Relaxed structures: I41/amd Sn(110) on P63/mmc Ti3AlC2(0001)

4 cells of Sn(110) on 6 of Ti3AlC2(0001), with [001] along [11-20]; the film is strained by −3.5% and −3.7% in the plane and +3.2% along its normal. The learned potential PET-MAD placed the film on the substrate, for up to three pairs of terminations. DFT then relaxed up to 6 Å on each side of the interface, with the rest of the substrate held and the rest of the film rigid, and the same atoms of each slab alone.

The interface (Al12C24Sn24Ti36), relaxed in r2SCAN+rVV10:
96
Lattice="3.0669 0 0 0 15.9363 0 0 0 43.2" pbc="T T F"
Al 1.537 2.654 6.982
Al 0.004 5.311 6.982
Al 1.537 7.967 6.982
Al 0.004 10.623 6.982
Al 1.537 13.279 6.982
Al 0.004 15.935 6.982
Ti 3.066 1.77 9.221
Ti 1.532 4.426 9.221
Ti 3.066 7.082 9.221
Ti 1.532 9.738 9.221
Ti 3.066 12.394 9.221
Ti 1.532 15.05 9.221
C 1.533 0.884 10.309
C 3.066 3.54 10.309
C 1.533 6.196 10.309
C 3.066 8.852 10.309
C 1.533 11.508 10.309
C 3.066 14.164 10.309
Ti 3.065 0 11.59
Ti 1.532 2.656 11.59
Ti 3.065 5.312 11.59
Ti 1.532 7.968 11.59
Ti 3.065 10.624 11.59
Ti 1.532 13.28 11.59
C 0 1.771 12.879
C 1.534 4.427 12.879
C 0 7.083 12.879
C 1.534 9.739 12.879
C 0 12.395 12.879
C 1.534 15.051 12.879
Ti 1.534 0.885 13.957
Ti 0 3.541 13.957
Ti 1.534 6.197 13.957
Ti 0 8.854 13.957
Ti 1.534 11.51 13.957
Ti 0 14.166 13.957
Al 0 0 16.238
Al 1.534 2.656 16.238
Al 0 5.312 16.238
Al 1.534 7.968 16.238
Al 0 10.624 16.238
Al 1.534 13.28 16.238
Ti 1.534 0.885 18.518
Ti 0 3.541 18.518
Ti 1.534 6.197 18.518
Ti 0 8.854 18.518
Ti 1.534 11.51 18.518
Ti 0 14.166 18.518
C 0 1.766 19.591
C 1.531 4.429 19.586
C 3.064 7.087 19.6
C 1.532 9.734 19.591
C 0.002 12.396 19.586
C 1.536 15.055 19.599
Ti 0.005 0.002 20.894
Ti 1.532 2.649 20.868
Ti 3.062 5.321 20.873
Ti 1.527 7.968 20.897
Ti 3.067 10.617 20.868
Ti 1.538 13.288 20.872
C 3.062 3.535 22.123
C 1.535 11.504 22.123
C 1.536 0.892 22.21
C 1.519 6.199 22.196
C 3.062 8.86 22.214
C 0.016 14.168 22.192
Ti 3.066 1.805 23.25
Ti 1.528 4.405 23.184
Ti 1.529 9.776 23.25
Ti 0 12.376 23.185
Ti 3.046 7.078 23.275
Ti 1.556 15.045 23.268
Sn 3.049 4.101 25.543
Sn 1.526 12.028 25.542
Sn 0.168 0.004 25.586
Sn 1.403 7.963 25.596
Sn 2.938 2.047 27.676
Sn 0.554 6.047 27.742
Sn 1.668 9.995 27.699
Sn 0.908 14.021 27.784
Sn 2.644 0.032 29.889
Sn 0.959 4.028 29.923
Sn 2.702 7.991 29.865
Sn 1.147 11.96 29.952
Sn 0.611 1.952 32.007
Sn 2.145 5.936 32.007
Sn 0.611 9.92 32.007
Sn 2.145 13.904 32.007
Sn 2.908 3.944 34.191
Sn 1.375 7.928 34.191
Sn 2.908 11.912 34.191
Sn 1.375 15.896 34.191
Sn 2.15 1.949 36.266
Sn 0.617 5.933 36.266
Sn 2.15 9.917 36.266
Sn 0.617 13.901 36.266

The strained slab of I41/amd Sn(110) alone (Sn24), relaxed in r2SCAN+rVV10:
24
Lattice="3.0669 0 0 0 15.9363 0 0 0 24" pbc="T T F"
Sn 0.849 0.263 6.689
Sn 2.39 4.247 6.689
Sn 0.851 8.23 6.69
Sn 2.387 12.215 6.689
Sn 2.3 2.108 8.755
Sn 0.771 6.092 8.758
Sn 2.311 10.076 8.755
Sn 0.777 14.061 8.756
Sn 2.49 0.049 10.923
Sn 0.966 4.033 10.924
Sn 2.494 8.017 10.924
Sn 0.959 12.001 10.923
Sn 0.664 1.933 13.039
Sn 2.197 5.917 13.039
Sn 0.664 9.901 13.039
Sn 2.197 13.885 13.039
Sn 2.961 3.925 15.223
Sn 1.427 7.909 15.223
Sn 2.961 11.893 15.223
Sn 1.427 15.877 15.223
Sn 2.203 1.93 17.298
Sn 0.669 5.914 17.298
Sn 2.203 9.898 17.298
Sn 0.669 13.882 17.298
